Relaxed surfaces of HgGa2GeAs4 (I-42m)

Miller indices refer to the conventional cell with roughly a = 5.8 Å, c = 11.3 Å. A slab's termination, or an adsorbate's site, needn't be the most stable one. Unless it was free, the lattice is the bulk crystal's, which may come from another functional.

A (110) slab (12 As, 6 Ga, 3 Ge and 3 Hg atoms), relaxed in r2SCAN+rVV10 with the first 8 atoms held:
24
Lattice="6.9859 0 0 -2.1947 6.6322 0 0 0 24.4746" pbc="T T F"
As 5.799 0.858 11.161
Ga 3.493 0 11.268
Ga -1.097 3.316 11.268
As 1.208 4.174 11.376
Hg 0 0 13.314
As 2.448 0.888 13.314
Ge 2.396 3.316 13.314
As 4.718 4.029 13.314
As 1.249 4.144 6.617
As 5.958 0.742 7.125
Ga -0.713 3.181 7.636
Ga 1.547 6.31 7.636
Hg 2.199 3.458 9.008
Ge -2.175 6.618 9.199
As 2.32 0.8 9.26
As 4.76 4.179 9.26
As 1.207 4.175 15.248
Ga -1.107 3.361 15.392
Ga 1.253 6.627 15.392
As 5.756 0.889 15.493
Ge -1.877 6.403 16.891
Hg 2.778 3.04 17.003
As 2.44 0.543 17.578
As 5.042 4.145 17.578

A (100) slab (16 As, 8 Ga, 4 Ge and 4 Hg atoms), relaxed in r2SCAN+rVV10:
32
Lattice="5.7854 0 0 0 11.3255 0 0 0 25.5589" pbc="T T F"
Hg 0 0 6.809
As 3.788 4.77 7.167
As 1.997 6.555 7.167
Ge 0 5.663 8.453
Ga 3.11 3.269 8.985
Ga 2.675 8.057 8.985
As 4.37 1.339 9.788
As 1.415 9.987 9.788
As 1.123 4.118 9.955
As 4.662 7.208 9.955
Ge 2.893 0 11.239
Hg 2.893 5.663 11.241
Ga 5.623 2.66 11.425
Ga 0.163 8.665 11.425
As 1.497 1.421 12.701
As 4.289 9.904 12.701
As 4.389 4.242 12.858
As 1.396 7.084 12.858
Ga 2.73 3.002 14.134
Ga 3.055 8.323 14.134
Hg 0 0 14.318
Ge 0 5.663 14.32
As 4.016 1.545 15.603
As 1.769 9.781 15.603
As 1.477 4.324 15.77
As 4.308 7.002 15.77
Ga 0.218 2.394 16.574
Ga 5.568 8.932 16.574
Ge 2.893 0 17.106
As 0.896 0.892 18.392
As 4.89 10.433 18.392
Hg 2.893 5.663 18.75

A (103) slab (32 As, 16 Ga, 8 Ge and 8 Hg atoms), relaxed in r2SCAN+rVV10:
64
Lattice="5.7854 0 0 0 20.7245 0 0 0 26.7864" pbc="T T F"
As 1.469 5.019 7.297
Ge 0.728 2.732 7.652
As 3.609 14.69 7.92
As 1.779 8.901 8.012
As 4.405 18.936 8.053
Ga 0.377 6.917 8.347
Ga 3.033 16.966 8.583
Hg 3.132 0.336 8.789
As 4.386 2.686 8.845
Hg 0.415 10.857 8.945
As 1.733 13.35 9.041
Ga 2.908 4.615 9.253
Ga 5.55 14.785 9.559
As 4.22 6.667 9.728
As 1.032 16.891 9.891
Ge 2.924 8.695 10.153
Ge 5.578 18.933 10.198
As 1.237 0.152 10.596
As 4.26 10.698 10.702
Ga 5.682 2.199 10.914
Ga 2.774 12.684 11.149
As 1.489 4.091 11.229
Hg 0.076 6.221 11.734
As 4.345 14.462 11.658
Hg 2.736 16.528 11.865
As 1.554 8.329 12.164
As 4.258 18.62 12.226
Ga 5.754 10.168 12.621
Ga 2.719 20.505 12.556
As 4.166 1.791 12.81
As 1.341 12.16 13.066
Ge 2.848 3.785 13.206
Ge 5.741 14.11 13.58
As 4.233 5.735 13.72
As 1.273 16.104 13.977
Ga 2.862 7.728 14.165
Ga 5.612 18.115 14.231
As 4.447 9.567 14.622
As 1.365 20 14.56
Hg 5.629 1.367 14.921
As 1.452 3.433 15.128
Hg 2.969 11.675 15.052
Ga 5.666 5.212 15.637
As 4.382 13.805 15.557
Ga 2.789 15.696 15.872
As 1.367 7.197 16.085
As 4.13 17.744 16.19
Ge 0.032 9.201 16.633
Ge 2.685 19.687 16.588
As 3.925 1.005 16.895
As 1.327 11.228 17.058
Ga 2.658 3.111 17.227
Ga 0.016 13.28 17.533
As 4.626 4.546 17.746
Hg 3.308 7.039 17.841
As 1.493 15.21 17.942
Hg 0.24 17.56 17.997
Ga 0.14 0.929 18.203
Ga 3.27 10.978 18.439
As 1.513 19.684 18.733
As 4.671 8.994 18.775
As 0.716 3.206 18.866
Ge 3.621 15.163 19.134
As 4.362 12.876 19.489

A (102) slab (24 As, 12 Ga, 6 Ge and 6 Hg atoms), relaxed in r2SCAN+rVV10:
48
Lattice="5.7854 0 0 0 16.1911 0 0 0 24.4331" pbc="T T F"
As 1.221 6.109 6.664
As 1.728 2.211 6.837
As 1.604 13.941 7.014
As 1.485 10.019 7.098
Hg 0.422 0.055 7.459
Ga 0.356 4.022 7.601
Ge 0.286 8.027 7.671
Ga 0.285 12.061 7.773
Hg 2.708 5.998 8.899
Ga 2.735 1.941 9.047
Ge 2.797 14.135 9.112
As 4.281 3.905 9.195
Ga 2.838 10.044 9.183
As 4.151 12.099 9.2
As 4.198 16.132 9.181
As 4.306 8.068 9.273
As 1.266 1.959 11.065
Ge 5.671 3.975 11.216
As 1.301 5.957 11.177
As 1.422 9.924 11.205
As 1.469 14.2 11.177
Ga 5.666 16.098 11.175
Ga 5.705 7.977 11.327
Hg 5.737 12.098 11.314
Hg 2.844 1.852 13.119
Ga 2.812 5.973 13.106
As 4.315 4.026 13.228
Ge 2.779 9.975 13.217
As 4.194 7.993 13.256
Ga 2.774 14.044 13.258
As 4.362 15.942 13.257
As 4.159 11.991 13.368
As 1.258 1.852 15.233
Ga 5.731 3.907 15.25
As 1.413 5.882 15.16
As 1.389 10.046 15.238
As 1.305 14.009 15.252
Ge 5.69 16.007 15.321
Ga 5.628 12.009 15.386
Hg 5.6 7.953 15.534
Ga 3.178 1.889 16.66
Ge 3.179 5.923 16.763
Ga 3.249 9.928 16.832
Hg 3.315 13.895 16.975
As 4.378 3.931 17.335
As 4.496 0.009 17.419
As 4.621 11.74 17.596
As 4.114 7.841 17.769

A (211) slab (20 As, 10 Ga, 5 Ge and 5 Hg atoms), relaxed in r2SCAN+rVV10 with the first 14 atoms held:
40
Lattice="6.9859 0 0 -0.201 10.7566 0 0 0 26.3924" pbc="T T F"
Hg 2.195 6.134 11.125
As 3.403 1.537 11.33
Ga 1.097 2.289 11.755
As 2.121 8.541 12.115
Ge 6.785 9.201 12.386
As 1.008 4.522 12.79
Ga 5.688 5.356 13.017
As 0.052 0.69 13.31
Hg 4.59 1.511 13.647
As 5.598 7.67 13.852
Ga 3.292 8.423 14.278
As 4.517 3.918 14.637
Ge 2.195 4.578 14.908
As 3.202 10.656 15.312
As 4.269 6.129 7.217
As 3.587 3.752 7.592
Ge 2.441 7.501 7.924
As 2.627 9.881 7.992
Ga 1.396 3.973 8.602
As 0.713 6.229 8.834
Hg 0.272 10.415 8.829
Ga 5.382 6.854 9.348
As 6.942 2.259 9.517
Ge 4.595 3.095 9.797
As 5.513 9.144 10.237
Ga 3.204 10.004 10.442
As 4.604 5.221 10.905
Ga 1.093 0.754 15.53
As 2.149 6.844 15.779
As 0.912 3.098 16.367
Hg 6.576 7.349 16.382
Ga 5.518 3.811 16.905
As 6.729 9.906 16.989
Ge 4.506 10.737 17.461
Ga 3.728 7.122 17.643
As 5.628 5.834 18.255
Hg 2.427 2.287 18.355
As 4.979 2.124 18.582
Ga 1.429 10.576 18.675
As 3.444 9.146 18.997
